Relaxed structures: amorphous SiO2/HfO2 with an oxide layer of 75% U and 25% Ac

Each slab has the added oxide between SiO2 below and HfO2 above. Learned potentials melted, quenched and relaxed it. DFT then relaxed only its middle, for up to 12 steps.

A slab (Ac2Hf24O117Si24U6), relaxed in r2SCAN:
173
Lattice="10.5 0 0 0 10.5 0 0 0 31" pbc="T T F"
O 8.393 4.509 5.44
O 8.244 7.063 5.43
O 7.973 9.884 5.514
O 0.347 5.81 5.651
O 7.394 2.097 5.782
O 5.726 4.216 5.915
O 3.001 4.612 5.944
Si 9.213 5.822 5.966
O 9.852 1.128 6.118
Si 7.237 3.66 6.218
Si 8.248 0.815 6.29
Si 8.273 8.459 6.271
O 0.649 3.451 6.361
Si 1.443 4.853 6.454
O 4.195 2.248 6.551
Si 4.308 3.884 6.638
O 9.821 8.393 6.708
Si 0.405 1.994 6.998
O 1.873 1.411 7.249
O 1.326 9.439 7.518
Si 3.43 1.327 7.639
O 9.158 5.789 7.593
O 7.431 8.527 7.687
O 3.8 10.243 7.743
O 7.784 0.582 7.844
O 7.485 3.846 7.831
O 1.698 5.361 7.985
Si 0.031 8.687 8.111
O 4.382 4.26 8.242
O 3.086 7.684 8.305
O 10.147 2.132 8.394
Si 2.68 9.255 8.366
Si 8.338 4.94 8.689
Si 7.905 9.722 8.725
Si 1.965 6.646 8.924
O 0.535 7.417 8.981
O 3.798 1.893 9.111
O 9.495 9.501 9.055
Si 4.359 3.344 9.596
O 7.214 5.728 9.571
O 9.291 4.155 9.74
Si 9.743 2.6 9.886
O 2.37 9.728 9.876
O 7.181 9.974 10.153
O 5.848 3.525 10.305
O 2.379 6.31 10.418
O 8.551 1.684 10.478
O 3.287 3.767 10.727
Si 6.379 5.012 10.784
O 0.419 2.523 10.996
Si 7.977 0.399 11.269
O 4.995 5.729 11.252
Si 2.165 9.589 11.458
O 9.168 7.267 11.846
O 0.981 8.526 11.761
O 9.181 9.971 11.839
O 1.644 0.455 12.097
O 7.412 5.143 12.067
U 3.122 5.338 12.089
O 3.629 9.2 12.075
Si 9.955 8.612 12.297
O 6.989 0.93 12.436
Si 0.861 1.824 12.395
O 6.69 7.677 12.471
Si 7.908 6.611 12.662
O 1.531 5.694 12.922
O 2.038 2.762 13.019
U 5.111 8.733 13.443
O 10.16 1.643 13.474
O 3.997 6.88 13.451
O 9.982 8.731 13.925
Si 6.623 1.146 14.053
O 5.222 0.301 14.151
O 3.462 4.415 14.207
O 8.436 6.307 14.168
Si 2.443 3.163 14.539
O 6.509 2.663 14.642
O 7.853 0.403 14.821
Ac 8.928 3.666 14.949
O 6.188 8.35 14.906
O 3.576 8.779 14.958
Hf 9.856 0.125 15.061
O 1.527 0.167 15.348
O 3.463 2.244 15.435
O 1.098 3.345 15.377
U 3.153 6.69 15.522
Hf 9.667 7.3 15.565
O 5.016 5.784 15.671
O 1.397 7.429 15.726
O 10.329 5.463 15.838
U 3.222 0.09 16.211
O 9.811 1.629 16.387
U 4.994 3.878 16.41
O 9.446 9.2 16.375
O 2.833 4.938 16.673
O 4.902 10.397 16.922
O 8.373 6.87 17.047
O 6.723 4.494 17.104
Hf 0.904 4.464 17.192
O 3.836 7.482 17.342
Ac 7.11 9.114 17.317
O 9.189 3.938 17.517
O 4.801 2.607 17.679
O 7.821 1.033 17.966
O 2.422 10.271 18.005
U 9.392 1.947 18.455
Hf 7.979 5.526 18.545
O 0.91 2.917 18.581
Si 4.493 6.872 18.718
O 6.131 7.057 18.696
O 0.939 5.562 18.788
O 4.232 5.305 18.948
O 0.749 8.285 19.115
O 0.117 0.716 19.385
O 6.922 9.504 19.678
Hf 2.38 9.181 19.829
O 6.707 4.678 19.914
O 8.393 7.093 19.918
O 3.982 7.933 19.853
O 9.26 4.409 20.044
Hf 1.805 1.812 20.164
O 2.723 3.665 20.442
O 3.072 0.437 20.482
O 8.201 1.946 20.474
Hf 0.776 4.574 20.459
Hf 10.1 8.006 20.641
Hf 4.635 4.398 20.806
Hf 6.518 7.671 20.825
Hf 7.413 0.171 21.172
Hf 7.771 3.693 21.298
O 5.788 2.822 21.43
O 0.719 6.314 21.365
O 1.112 9.279 21.446
O 9.05 9.676 21.383
O 0.62 2.591 21.512
O 5.229 6.165 21.459
O 6.161 9.293 22.007
O 7.415 6.93 22.505
O 9.774 7.826 22.813
O 9.131 3.866 22.866
O 4.083 4.312 23.082
O 4.101 0.932 23.242
O 6.714 0.93 23.192
O 9.421 1.034 23.22
O 6.612 4.377 23.201
O 4.151 7.782 23.207
Hf 0.008 9.842 23.157
O 1.329 4.404 23.425
Hf 0.66 6.401 23.408
Hf 5.591 2.658 23.578
Hf 5.697 6.192 23.608
O 1.401 0.746 23.75
Hf 0.259 2.603 23.685
Hf 5.498 9.871 23.921
O 1.423 8.349 23.955
Hf 8.272 7.613 24.28
O 6.296 8.14 24.41
Hf 8.183 4.305 24.603
O 9.576 6.038 24.616
Hf 2.877 4.407 24.728
O 9.011 9.513 24.718
Hf 8.051 0.992 24.756
Hf 2.976 1.128 24.889
Hf 3.117 7.754 24.865
O 4.224 2.728 25.118
O 6.945 2.744 25.086
O 4.302 6.02 25.127
O 7.146 5.979 25.105
O 9.42 2.661 25.238
O 1.847 6.163 25.169
O 1.746 2.737 25.29
O 3.678 9.709 25.313
O 6.435 0.049 25.496

A slab (Ac2Hf24O117Si24U6), relaxed in r2SCAN:
173
Lattice="10.5 0 0 0 10.5 0 0 0 31" pbc="T T F"
O 4.413 2.258 5.451
O 3.94 5.146 5.501
O 2.058 3.404 5.639
O 4.41 7.723 5.755
O 5.436 10.142 5.842
O 2.868 0.084 5.911
O 1.858 6.798 5.91
Si 3.628 3.621 5.984
O 9.622 7.086 5.959
O 0.536 1.276 6.148
O 7.02 7.79 6.116
Si 4.308 0.776 6.199
Si 3.434 6.524 6.237
O 0.703 9.109 6.329
Si 5.616 8.594 6.406
O 10.113 3.799 6.48
Si 0.883 2.815 6.569
O 7.891 5.193 6.589
Si 0.564 7.515 6.587
Si 1.424 10.497 6.648
Si 8.194 6.815 6.71
O 8.135 2.381 7.301
Si 8.693 3.921 7.253
O 3.928 3.719 7.573
O 4.317 1.161 7.791
O 3.536 6.479 7.846
O 5.439 8.671 8.023
O 1.507 2.741 8.085
O 0.491 7.145 8.183
O 1.609 0.13 8.27
O 6.822 0.281 8.319
O 8.406 7.182 8.291
Si 4.563 2.6 8.528
Si 7.302 1.797 8.585
O 6.127 2.892 8.626
O 8.848 4.271 8.814
Si 1.221 1.483 9.072
Si 9.74 7.282 9.229
Si 6.03 9.64 9.173
O 10.14 1.607 9.324
Si 3.464 6.585 9.44
O 2.728 7.963 9.936
O 4.059 2.801 10.009
O 9.718 8.748 9.952
O 7.781 1.715 10.128
O 2.575 5.37 10.101
O 4.957 6.523 10.075
O 6.769 8.45 10.087
Si 8.783 4.833 10.326
O 9.834 6.089 10.317
O 5.093 10.4 10.289
O 1.873 1.657 10.548
O 7.348 5.603 10.486
Si 9.281 1.838 10.672
Si 6.395 6.949 10.69
Si 3.144 2.412 11.233
O 9.302 3.449 11.203
Si 9.963 9.38 11.447
Si 2.425 8.23 11.52
O 9.711 0.526 11.567
Si 2.271 5.292 11.701
O 0.978 8.899 11.797
Si 4.604 10.389 11.852
O 2.834 3.76 12.103
O 3.466 9.297 12.071
O 3.905 1.356 12.205
O 0.783 5.227 12.272
O 2.738 6.783 12.254
O 6.39 7.15 12.304
O 8.939 8.708 12.494
O 5.738 10.036 12.932
O 5.337 3.782 12.997
O 8.756 5.58 13.013
U 7.856 7.46 13.755
U 10.214 4.634 13.927
O 1.101 3.535 14.236
U 4.265 3.455 14.368
O 3.635 5.451 14.516
Si 5.553 9.741 14.556
O 8.848 3.448 14.774
O 9.41 7.2 14.942
O 4.449 8.609 14.933
O 6.834 6.398 15.035
O 6.988 9.075 15.006
O 5.216 0.707 15.144
O 1.596 7.717 15.32
O 5.966 3.286 15.505
Hf 3.454 7.018 15.617
O 3.407 3.103 16.032
O 0.242 5.284 16.203
Hf 7.796 3.486 16.475
O 7.313 1.426 16.804
U 0.417 7.088 16.85
O 5.035 6.541 16.986
U 5.352 1.557 17.172
O 8.016 5.396 17.198
U 6.831 7.149 17.18
O 3.84 0.614 17.262
O 2.345 6.393 17.29
O 8.561 7.964 17.482
O 0.715 8.844 17.805
O 9.176 3.219 17.882
O 5.999 8.989 17.866
O 6.245 3.472 17.973
Ac 1.897 3.933 18.288
Ac 8.694 10.194 18.68
O 4.04 2.589 18.975
O 10.351 6.05 18.962
O 0.314 0.8 19.224
Hf 8.73 4.632 19.21
O 6.475 0.825 19.273
O 6.807 5.969 19.259
O 3.659 5.225 19.416
Hf 5.376 4.147 19.661
Hf 1.477 9.634 19.682
Hf 5.384 9.569 19.744
O 3.461 10.322 19.653
O 2.088 7.78 20.204
O 7.364 3.56 20.339
O 10.055 3.624 20.273
O 7.298 8.781 20.274
O 10.242 8.761 20.401
O 1.973 2.779 20.59
O 4.918 7.893 20.681
Hf 3.512 1.579 20.821
Hf 0.133 6.874 20.836
Hf 0.158 1.895 20.931
Hf 3.438 6.487 20.928
Hf 6.888 1.764 21.038
Hf 6.86 6.987 20.986
O 8.752 0.913 21.199
O 5.101 2.843 21.212
O 8.739 6.052 21.239
O 1.689 0.325 21.442
O 5.316 0.296 21.474
O 5.324 5.54 21.452
O 1.667 5.639 21.5
O 3.49 1.591 23.083
O 6.991 1.591 23.084
O 10.489 1.593 23.086
O 3.489 6.842 23.088
O 6.994 6.841 23.091
O 10.489 6.844 23.093
O 3.49 4.317 23.284
O 6.993 4.316 23.283
O 10.492 4.318 23.285
O 3.492 9.565 23.28
O 6.995 9.564 23.283
O 10.492 9.566 23.283
Hf 1.742 0.18 23.568
Hf 5.244 0.179 23.568
Hf 8.743 0.18 23.57
Hf 1.741 5.432 23.576
Hf 5.242 5.43 23.574
Hf 8.742 5.432 23.577
Hf 3.491 2.842 24.669
Hf 6.992 2.842 24.669
Hf 10.491 2.844 24.672
Hf 3.492 8.095 24.672
Hf 6.994 8.094 24.674
Hf 10.492 8.097 24.676
O 1.744 1.55 25.039
O 5.242 1.55 25.037
O 8.739 1.548 25.042
O 1.747 6.801 25.048
O 5.239 6.802 25.043
O 1.74 3.99 25.099
O 5.242 3.99 25.097
O 8.742 3.989 25.099
O 8.74 6.799 25.052
O 1.741 9.243 25.096
O 5.243 9.242 25.095
O 8.744 9.241 25.099

A slab (Ac2Hf24O117Si24U6), relaxed in r2SCAN:
173
Lattice="10.5 0 0 0 10.5 0 0 0 31" pbc="T T F"
O 0.461 9.756 5.481
O 0.655 1.933 5.586
O 9.621 7.134 5.676
O 3.019 0.403 5.914
O 9.746 4.379 5.98
Si 1.363 0.512 6.09
Si 9.87 8.713 6.175
O 8.379 9.39 6.164
Si 10.28 2.947 6.571
Si 9.252 5.818 6.624
O 5.738 10.232 6.593
O 7.651 5.815 7.029
O 3.642 8.702 7.032
Si 4.124 10.233 6.971
O 8.962 2.128 7.109
O 4.944 6.432 7.107
Si 7.14 9.61 7.221
O 2.16 6.698 7.57
O 0.056 8.493 7.627
O 1.25 0.537 7.707
Si 3.674 7.267 7.742
Si 6.43 6.566 7.822
O 0.745 3.134 7.887
O 6.796 8.162 7.885
O 10.139 5.967 7.98
Si 0.728 7.141 8.223
O 7.773 0.113 8.335
O 4.055 0.388 8.465
Si 8.644 1.46 8.561
Si 0.999 1.764 8.743
O 6.143 5.999 9.344
O 3.961 7.389 9.338
O 10.045 1.354 9.394
O 7.702 2.47 9.397
Si 3.711 1.173 9.793
O 2.17 1.711 9.835
O 4.619 2.502 9.839
O 0.651 7.557 9.808
Si 5.29 7.043 10.292
O 6.229 8.348 10.515
O 8.929 4.523 10.578
Si 7.808 3.357 10.727
O 4.122 0.218 11.036
O 6.357 4.022 10.985
O 8.836 8.861 10.983
Si 10.275 8.046 11.099
Si 4.966 3.266 11.219
O 1.011 4.659 11.174
O 3.71 4.228 11.553
Si 10.008 5.079 11.647
Si 7.303 8.882 11.608
O 5.081 6.489 11.807
O 9.864 6.669 11.853
O 6.693 10.376 11.947
O 8.194 2.455 12.032
O 0.797 8.922 12.001
Si 5.213 0.51 12.22
Si 2.249 4.444 12.212
O 5.22 2.134 12.374
O 7.286 7.955 12.966
O 1.938 3.155 13.082
O 9.646 4.454 13.122
O 2.249 5.833 13.098
O 1.154 0.788 13.164
Si 0.979 9.716 13.401
O 6.626 4.641 13.571
O 4.6 10.411 13.57
U 5.856 6.373 13.808
U 8.397 3.088 14.011
Si 1.47 2.04 14.165
O 4.465 7.855 14.212
O 2.302 9.131 14.201
O 10.144 9.513 14.292
Si 3.899 9.374 14.555
O 7.177 1.969 14.761
O 0.027 6.874 14.877
O 0.073 2.478 14.954
O 4.16 5.364 15.022
U 2.227 6.294 15.117
O 7.369 6.582 15.119
O 2.635 1.716 15.199
U 8.962 8.03 15.194
O 1.722 4.419 15.353
O 8.551 4.044 15.767
O 7.758 9.27 15.764
O 4.372 9.676 16.06
Ac 4.035 3.181 16.362
O 2.683 7.644 16.511
Hf 0.19 3.783 16.697
O 5.599 6.844 16.894
O 1.122 5.847 17.24
O 9.785 8.342 17.16
O 6.435 3.996 17.298
O 9.004 2.329 17.472
Si 8.056 3.676 17.552
U 4.772 8.264 17.686
O 1.729 3.299 17.801
O 9.246 4.852 17.837
O 1.651 9.94 17.78
Hf 1.025 7.83 18.04
O 3.96 4.727 18.278
Ac 8.775 10.383 18.493
O 6.416 9.402 18.556
O 3.934 9.655 18.821
Hf 5.821 5.067 19.042
Hf 2.073 5.006 19.066
O 2.611 7.131 19.197
O 7.689 3.757 19.29
O 5.044 7.075 19.407
O 0.035 6.674 19.537
U 1.97 0.214 19.571
O 7.041 1.231 19.615
O 0.226 1.291 19.577
O 3.839 1.578 19.561
O 7.386 6.315 19.622
O 0.491 9.143 19.708
Hf 5.416 0.14 19.961
O 0.391 4.093 19.973
Hf 9.118 5.203 19.956
O 5.545 3.829 20.643
O 8.604 8.898 20.697
O 2.872 4.41 20.773
O 2.728 9.547 20.997
Hf 7.255 2.608 21.094
Hf 3.68 7.633 21.063
Hf 7.022 7.718 21.088
Hf 10.498 2.559 21.209
Hf 3.816 2.804 21.211
Hf 10.439 7.876 21.187
O 5.467 9.075 21.174
O 1.929 1.64 21.516
O 8.86 3.868 21.478
O 8.903 1.363 21.633
O 5.459 1.422 21.665
O 5.337 6.546 21.741
O 8.939 6.55 21.659
O 1.838 6.936 21.687
O 0.153 2.575 23.3
O 3.65 2.577 23.297
O 7.152 2.578 23.297
O 0.155 7.828 23.293
O 3.653 7.827 23.295
O 7.155 7.828 23.294
O 0.152 0.049 23.493
O 3.652 0.05 23.49
O 7.154 0.052 23.491
O 0.15 5.3 23.494
O 3.653 5.3 23.493
O 7.15 5.3 23.492
Hf 1.902 1.164 23.781
Hf 5.403 1.164 23.779
Hf 8.904 1.165 23.783
Hf 1.901 6.414 23.777
Hf 5.402 6.415 23.779
Hf 8.9 6.414 23.78
Hf 0.151 3.828 24.884
Hf 3.652 3.827 24.882
Hf 7.15 3.828 24.882
Hf 0.152 9.075 24.881
Hf 3.652 9.078 24.879
Hf 7.153 9.078 24.879
O 1.901 7.782 25.248
O 5.404 7.783 25.25
O 1.902 2.532 25.254
O 5.401 2.531 25.252
O 8.903 2.533 25.254
O 1.902 4.973 25.305
O 5.402 4.974 25.306
O 8.898 4.973 25.308
O 8.902 7.783 25.251
O 1.903 10.223 25.307
O 5.402 10.224 25.304
O 8.901 10.224 25.309

A slab (Ac2Hf24O117Si24U6), relaxed in r2SCAN:
173
Lattice="10.5 0 0 0 10.5 0 0 0 31" pbc="T T F"
O 3.448 8.718 5.435
O 0.634 7.739 5.59
O 6.03 9.548 5.565
O 8.596 8.468 5.923
O 4.009 0.845 6.031
Si 4.506 9.771 6.146
O 7.993 0.663 6.196
Si 2.166 7.961 6.161
O 9.42 3.087 6.315
Si 7.485 9.611 6.338
O 9.349 5.873 6.406
O 2.666 6.396 6.387
O 3.148 3.468 6.498
Si 9.773 7.464 6.479
O 10.472 0.589 6.581
Si 9.185 1.55 6.874
Si 3.411 1.947 7.094
Si 9.834 4.478 7.12
Si 2.521 4.906 7.095
O 0.948 4.583 7.269
O 1.863 9.152 7.275
Si 1.078 0.036 7.636
O 4.611 9.432 7.744
O 2.069 1.305 7.752
O 7.209 9.273 7.9
O 10.144 7.732 8.056
O 4.399 2.02 8.391
O 8.902 1.745 8.474
O 3.348 5.159 8.452
O 9.188 4.302 8.608
Si 5.838 8.989 8.698
O 0.243 10.16 8.976
O 5.655 7.423 9.087
Si 10.313 8.642 9.422
Si 9.149 2.963 9.501
Si 4.199 2.178 9.992
Si 3.018 4.912 9.989
O 5.947 9.779 10.115
O 3.177 3.381 10.336
O 8.98 8.946 10.348
O 0.038 2.95 10.351
O 0.794 7.879 10.379
O 1.504 5.197 10.521
Si 5.519 6.603 10.503
O 8.001 3.09 10.578
O 6.406 5.24 10.638
O 3.531 0.916 10.675
O 5.559 2.65 10.679
O 3.976 6.002 10.756
Si 6.658 3.701 11.177
O 3.272 8.87 11.197
Si 0.474 4.159 11.327
O 5.837 7.663 11.69
Si 6.035 9.313 11.681
O 9.706 5.105 11.766
Si 3.463 10.301 11.829
Si 8.977 9.067 11.963
Ac 2.044 7.224 12.143
O 7.49 9.584 12.352
O 4.956 10.179 12.538
O 1.232 3.678 12.648
O 9.194 7.583 12.598
O 10.105 10.06 12.634
O 6.77 3.609 12.774
O 2.233 0.193 12.855
Si 9.358 6.052 13.053
Si 0.904 10.176 13.629
O 8.056 5.574 13.869
O 0.234 6.006 13.947
O 2.904 5.633 14.122
O 1.223 8.639 14.096
Si 7.053 4.309 14.2
U 1.533 4.21 14.699
O 5.603 4.84 14.707
O 0.618 0.479 15.012
O 2.546 2.554 15.054
O 5.187 7.526 15.13
O 10.445 3.28 15.286
O 7.686 3.38 15.34
O 5.114 1.835 15.358
O 9.306 7.749 15.605
U 4.358 6.003 15.871
U 0.709 7.492 15.887
O 7.444 9.987 16.096
O 2.672 7.538 16.202
O 3.115 4.547 16.32
U 7.219 8.147 16.296
O 0.764 5.658 16.448
Si 1.044 0.38 16.608
U 4.058 2.342 16.697
Hf 9.022 2.919 16.718
O 6.879 6.414 16.724
O 2.635 0.568 16.911
O 0.801 9.314 17.08
O 0.111 1.44 17.436
O 5.23 4.399 17.5
O 5.715 8.849 17.546
O 5.27 1.17 18.008
O 8.202 1.537 17.96
O 9.126 4.232 18.083
O 3.655 6.338 18.188
O 8.297 8.783 18.247
Hf 6.967 10.459 18.3
Ac 3.463 8.924 18.436
O 3.373 2.868 18.515
U 4.417 4.867 19.302
Hf 9.72 1.42 19.477
O 0.472 3.09 19.721
O 5.72 3.215 19.829
O 5.61 6.389 19.771
O 8.274 6.471 19.754
O 0.259 6.636 19.75
O 0.096 10.026 19.802
O 5.516 10.085 19.843
Hf 9.35 8.205 19.892
O 2.851 0.27 20.049
Hf 4.47 1.475 20.023
Hf 9.453 4.778 20.017
O 8.052 0.173 20.102
O 8.568 2.801 20.462
O 2.718 5.118 20.672
O 2.561 8.253 20.695
O 3.4 2.598 21.222
Hf 6.865 6.58 21.336
Hf 1.543 6.664 21.3
Hf 1.459 9.99 21.282
Hf 1.584 3.202 21.358
O 8.072 8.356 21.409
Hf 6.885 3.288 21.464
Hf 6.707 9.893 21.453
O 8.098 4.92 21.607
O 0.558 1.359 21.773
O 5.817 1.354 21.782
O 0.338 4.866 21.805
O 0.263 8.33 21.85
O 5.585 4.876 21.88
O 5.601 8.275 21.919
O 1.53 3.112 23.508
O 6.78 3.102 23.509
O 1.532 6.6 23.503
O 6.781 6.604 23.506
O 1.532 10.103 23.507
O 6.782 10.098 23.508
O 4.254 3.101 23.702
O 9.503 3.106 23.699
O 4.256 6.601 23.699
O 9.506 6.604 23.696
O 4.256 10.101 23.699
O 9.508 10.107 23.701
Hf 0.12 1.357 23.992
Hf 5.371 1.351 23.992
Hf 0.123 4.855 23.989
Hf 5.371 4.853 23.991
Hf 0.123 8.353 23.987
Hf 5.374 8.351 23.992
Hf 2.786 3.103 25.09
Hf 8.037 3.103 25.092
Hf 2.787 6.601 25.087
Hf 8.039 6.602 25.089
Hf 2.788 10.1 25.09
Hf 8.038 10.101 25.091
O 3.934 1.35 25.515
O 1.494 1.359 25.461
O 6.743 1.352 25.462
O 9.184 1.355 25.517
O 1.495 4.859 25.465
O 3.936 4.852 25.515
O 6.746 4.856 25.462
O 9.187 4.854 25.515
O 1.496 8.352 25.459
O 3.936 8.351 25.516
O 6.746 8.353 25.465
O 9.188 8.352 25.512

A slab (Ac2Hf24O117Si24U6), relaxed in r2SCAN:
173
Lattice="10.5 0 0 0 10.5 0 0 0 30" pbc="T T F"
O 0.962 0.732 5.126
O 6.463 9.793 5.073
O 8.982 10.395 5.133
O 8.366 7.775 5.31
O 3.79 0.089 5.354
O 9.45 2.54 5.374
O 7.145 3.904 5.453
Si 9.97 1.032 5.734
O 9.337 5.275 5.683
Si 7.912 9.303 5.652
O 4.889 5.607 5.757
O 4.597 8.189 5.801
Si 5.062 9.721 5.911
Si 2.286 0.317 5.99
O 4.737 3.018 5.997
Si 8.681 3.822 6.021
Si 5.747 4.28 6.188
Si 9.066 6.73 6.365
Si 4.341 6.861 6.662
O 0.046 7.358 6.695
O 1.889 9.407 6.702
O 2.49 1.681 6.864
O 2.732 6.909 7.007
Si 3.699 2.698 7.186
O 9.979 0.842 7.35
Si 1.471 7.931 7.259
O 7.829 9.237 7.285
O 5.452 10.163 7.45
O 8.748 3.639 7.641
O 8.011 6.479 7.625
O 3.157 4.156 7.727
O 6.177 4.528 7.739
O 5.326 6.929 7.971
Si 6.609 5.971 8.346
Si 6.807 9.943 8.34
O 4.516 2.015 8.405
O 0.675 4.201 8.365
Si 9.334 0.855 8.842
O 1.364 8.221 8.825
O 7.695 0.703 8.857
Si 9.728 3.764 8.94
Si 2.164 4.227 8.998
O 9.697 2.264 9.573
O 6.361 8.979 9.567
O 10.005 10.097 9.602
Si 3.694 1.788 9.81
O 2.485 2.87 9.832
O 6.733 5.795 9.934
Si 0.374 8.784 9.947
O 2.397 5.476 10.002
O 2.871 0.402 10.058
O 9.425 4.886 10.089
O 9.867 7.567 10.231
O 4.762 1.819 11.018
Si 9.668 6.198 11.046
Si 5.77 8.893 11.068
O 4.165 9.039 11.233
O 1.349 9.14 11.197
Si 2.788 9.913 11.339
O 4.312 4.375 11.4
Si 6.826 6.103 11.519
Si 2.915 5.231 11.554
O 5.96 7.445 11.789
O 8.338 6.449 11.912
O 6.594 10.045 11.855
O 1.862 4.158 12.233
O 0.293 6.069 12.178
O 3.181 6.508 12.447
O 6.551 4.877 12.547
U 5.165 3.027 12.695
O 7.208 2.288 12.78
O 2.716 10.309 12.909
O 9.366 0.12 13.059
Si 0.746 4.857 13.177
O 9.874 3.927 13.335
U 7.112 0.249 13.717
O 5.025 1.275 13.771
O 1.057 8.325 13.879
O 3.724 3.433 13.964
U 0.49 10.07 13.994
Ac 3.718 8.067 14.09
U 8.056 3.968 14.224
O 1.232 1.643 14.253
O 6.198 9.191 14.295
O 1.308 5.242 14.602
O 6.292 3.716 14.872
O 8.385 5.804 15.073
O 7.612 1.347 15.198
U 2.957 1.746 15.197
O 9.525 9.571 15.515
O 2.031 10.179 15.626
O 2.171 7.35 16.071
O 8.633 3.571 16.174
O 2.182 3.204 16.285
O 4.413 1.734 16.375
Hf 2.107 5.262 16.466
O 4.327 9.163 16.508
O 4.188 5.691 16.567
Hf 8.729 5.471 17.034
Hf 2.367 8.817 17.235
O 6.964 9.889 17.157
O 0.248 5.507 17.291
Ac 6.622 2.388 17.373
Hf 8.964 9.291 17.356
O 6.76 5.08 17.476
Si 5.512 9.319 17.631
O 0.5 9.355 17.989
O 5.851 7.744 18.092
O 8.722 7.406 18.192
U 5.061 5.869 18.364
O 2.516 4.911 18.505
O 9.026 0.361 18.625
O 3.34 7.616 18.561
O 4.902 10.405 18.693
O 4.898 3.9 18.794
O 9.003 4.237 18.761
O 2.12 1.039 19.139
Hf 0.466 5.042 19.333
Hf 0.453 0.098 19.696
O 7.179 2.287 19.941
O 1.043 6.752 20.014
O 6.886 5.887 20.122
Hf 3.603 0.222 20.236
Hf 3.237 3.779 20.215
O 7.158 9.169 20.173
O 1.316 3.584 20.296
Hf 8.232 7.577 20.281
Hf 8.028 0.503 20.405
Hf 7.898 4.199 20.4
O 1.904 9.4 20.442
Hf 2.753 7.551 20.471
O 4.002 5.657 20.673
O 9.784 1.546 20.777
O 4.223 2.068 20.829
O 9.45 5.524 20.847
O 9.637 9.137 20.766
O 4.338 8.947 20.916
O 3.125 0.313 22.47
O 8.378 0.319 22.456
O 3.126 3.802 22.477
O 8.378 3.814 22.456
O 3.128 7.3 22.469
O 8.38 7.312 22.453
O 5.652 7.311 22.649
O 0.403 0.315 22.665
O 5.649 0.315 22.653
O 0.404 3.813 22.668
O 5.651 3.812 22.659
O 0.406 7.315 22.66
Hf 9.787 2.065 22.948
Hf 9.789 5.565 22.944
Hf 4.535 9.061 22.947
Hf 9.79 9.064 22.945
Hf 4.531 2.062 22.955
Hf 4.533 5.561 22.954
Hf 7.119 0.315 24.038
Hf 7.122 3.815 24.041
Hf 7.121 7.314 24.036
Hf 1.871 0.31 24.056
Hf 1.869 3.809 24.061
Hf 1.87 7.31 24.054
O 3.162 2.055 24.434
O 8.409 2.068 24.413
O 3.161 5.559 24.429
O 8.41 5.568 24.408
O 3.162 9.056 24.417
O 8.409 9.065 24.405
O 0.718 2.062 24.485
O 5.97 2.064 24.475
O 0.718 5.565 24.481
O 5.971 5.568 24.475
O 0.719 9.062 24.482
O 5.97 9.064 24.468
